Relaxed surfaces of HfSSe (P-3m1)

Miller indices refer to the conventional cell with roughly a = 3.7 Å, c = 12.6 Å. A slab's termination, or an adsorbate's site, needn't be the most stable one. Unless it was free, the lattice is the bulk crystal's, which may come from another functional.

A (0001) slab (2 Hf, 2 S and 2 Se atoms), relaxed in r2SCAN with the first 2 atoms held:
6
Lattice="3.7097 0 0 -1.8548 3.2127 0 0 0 24.2872" pbc="T T F"
Se 0 2.142 10.66
S 1.855 1.071 13.977
Se 1.855 1.071 7.502
Hf 0 0 9.081
Hf 0 0 15.382
S 0 2.142 16.786

A (10-16) slab (12 Hf, 12 S and 12 Se atoms), relaxed in r2SCAN:
36
Lattice="3.7097 0 0 0 23.0315 0 0 0 27.6079" pbc="T T F"
Se 0 1.419 7.581
S 1.855 12.7 8.033
Se 1.855 21.133 9.14
Hf 1.855 0.669 9.152
S 0 9.602 9.5
Hf 0 12.034 9.456
Se 0 18.497 10.988
Se 0 0.797 11.14
Hf 0 21.191 11.118
S 1.855 7.024 11.21
Hf 1.855 9.589 11.333
S 1.855 12.077 11.324
Se 1.855 15.757 12.797
S 0 4.343 12.887
Hf 1.855 18.432 12.891
Hf 0 6.876 12.952
Se 1.855 21.114 13.003
S 0 9.431 13.057
S 1.855 1.677 14.551
Se 0 13.026 14.605
Hf 1.855 4.233 14.656
S 1.855 6.765 14.721
Hf 0 15.708 14.717
Se 0 18.383 14.811
Hf 0 1.52 16.275
S 0 22.063 16.284
S 0 4.085 16.398
Se 1.855 10.312 16.468
Hf 1.855 12.949 16.49
Se 1.855 15.644 16.62
S 1.855 1.507 18.108
Hf 1.855 22.106 18.152
Hf 0 10.439 18.456
Se 0 13.007 18.468
S 0 21.44 19.575
Se 1.855 9.69 20.027

A (01-14) slab (10 Hf, 10 S and 10 Se atoms), relaxed in r2SCAN:
30
Lattice="3.7097 0 0 0 18.0007 0 0 0 24.7545" pbc="T T F"
Se 1.855 6.103 7.474
Se 1.855 2.487 7.724
S 1.855 15.159 7.711
S 1.855 11.809 7.957
Hf 0 4.204 8.059
Hf 0 13.369 8.222
Se 0 8.556 9.725
S 0 17.511 9.871
Hf 1.855 6.699 10.053
Hf 1.855 15.801 10.122
Se 0 4.781 10.55
S 0 14.016 10.559
Se 1.855 10.88 12.043
S 1.855 1.736 12.112
Hf 0 0 12.377
Hf 0 9 12.377
S 1.855 16.265 12.642
Se 1.855 7.121 12.712
S 0 3.984 14.196
Se 0 13.22 14.205
Hf 1.855 2.199 14.633
Hf 1.855 11.301 14.702
S 0 0.49 14.884
Se 0 9.445 15.029
Hf 0 4.631 16.533
Hf 0 13.796 16.696
S 1.855 6.192 16.797
S 1.855 2.842 17.044
Se 1.855 15.514 17.03
Se 1.855 11.898 17.28

A (01-13) slab (20 Hf, 20 S and 20 Se atoms), relaxed in r2SCAN:
60
Lattice="3.7097 0 0 0 31.735 0 0 0 27.9783" pbc="T T F"
Se 1.855 3.091 7.207
Se 1.855 6.709 7.432
Hf 0 4.749 7.763
S 1.855 12.341 8.713
S 0 28.169 8.744
S 1.855 15.692 8.955
S 0 31.518 8.984
Hf 0 13.847 9.2
Hf 1.855 29.673 9.229
Se 1.855 20.971 9.711
Se 0 8.849 9.988
Se 1.855 24.583 10.026
Hf 1.855 6.964 10.064
Se 0 4.997 10.309
Hf 0 22.617 10.307
S 1.855 1.797 11.439
Hf 1.855 15.975 11.434
S 0 17.703 11.438
Hf 0 0.065 11.455
S 0 14.146 11.606
S 1.855 29.976 11.641
Se 1.855 10.841 12.62
Se 0 26.65 12.615
Hf 0 8.935 12.674
Hf 1.855 24.764 12.66
Se 1.855 7.026 12.751
Se 0 22.797 12.862
S 0 0.195 14.017
Hf 1.855 1.951 13.989
S 0 3.708 13.961
S 1.855 16.063 13.996
Hf 0 17.819 13.989
S 1.855 19.575 13.983
Se 0 12.841 15.117
Se 1.855 28.612 15.227
Hf 1.855 10.874 15.319
Hf 0 26.703 15.305
Se 0 8.988 15.363
Se 1.855 24.797 15.358
S 1.855 5.662 16.338
S 0 21.492 16.372
S 1.855 2.106 16.539
Hf 0 3.838 16.523
S 0 17.935 16.541
Hf 1.855 19.662 16.544
Hf 0 13.021 17.671
Se 0 30.641 17.669
Hf 1.855 28.674 17.914
Se 1.855 11.055 17.952
Se 0 26.789 17.991
Se 1.855 14.666 18.267
Hf 1.855 5.965 18.749
Hf 0 21.791 18.778
S 0 4.12 18.994
S 1.855 19.946 19.023
S 0 7.469 19.234
S 1.855 23.297 19.265
Hf 0 30.889 20.216
Se 1.855 28.929 20.546
Se 1.855 0.811 20.772
